Relaxed structures: I41/amd MoB(001) on Fm-3m Ni(100)

5 cells of MoB(001) on 8 of Ni(100), with [120] along [001]; the film is strained by −0.4% and −0.4% in the plane and +0.4% along its normal. The learned potential PET-MAD placed the film on the substrate, for up to three pairs of terminations. DFT then relaxed up to 6 Å on each side of the interface, with the rest of the substrate held and the rest of the film rigid, and the same atoms of each slab alone.

The strained slab of I41/amd MoB(001) alone (30 B and 30 Mo atoms), relaxed in r2SCAN+rVV10:
60
Lattice="4.9059 4.9059 0 -4.9059 4.9059 0 0 0 25.6" pbc="T T F"
B 0.234 0.746 7.22
B 1.215 3.689 7.219
B -1.729 4.67 7.22
B 2.196 6.633 7.219
B -0.748 7.614 7.22
Mo -0.747 2.708 7.638
Mo 3.177 4.671 7.638
Mo 0.234 5.652 7.638
Mo -2.71 6.633 7.638
Mo 1.215 8.595 7.638
Mo 0.234 0.746 9.489
Mo 1.215 3.689 9.489
Mo -1.729 4.671 9.489
Mo 2.196 6.633 9.489
Mo -0.748 7.614 9.489
B -0.748 2.708 10.154
B 3.177 4.671 10.154
B 0.234 5.652 10.154
B -2.71 6.633 10.154
B 1.215 8.595 10.154
B 0.724 2.218 11.212
B -2.219 3.199 11.212
B 1.705 5.161 11.212
B -1.238 6.142 11.212
B -0.257 9.086 11.212
Mo 2.687 3.199 11.913
Mo -0.257 4.18 11.913
Mo -3.2 5.161 11.914
Mo 3.668 6.142 11.913
Mo 0.724 7.123 11.914
Mo 0.724 2.218 13.693
Mo -2.219 3.199 13.693
Mo 1.705 5.161 13.693
Mo -1.238 6.142 13.693
Mo -0.257 9.086 13.693
B 2.687 3.198 14.398
B -0.257 4.179 14.398
B -3.2 5.16 14.398
B 3.668 6.142 14.398
B 0.724 7.123 14.398
B -0.748 2.707 15.466
B 3.177 4.67 15.466
B 0.233 5.651 15.466
B -2.71 6.632 15.466
B 1.215 8.594 15.466
Mo 0.234 0.745 16.105
Mo 1.216 3.688 16.105
Mo -1.728 4.669 16.105
Mo 2.197 6.632 16.105
Mo -0.747 7.613 16.105
Mo -0.747 2.709 18.009
Mo -3.691 3.691 18.009
Mo 3.177 4.672 18.009
Mo 0.234 5.653 18.009
Mo -2.71 6.634 18.009
B 0.235 0.748 18.34
B 1.216 3.691 18.34
B -1.727 4.673 18.34
B 2.197 6.635 18.34
B -0.746 7.616 18.34
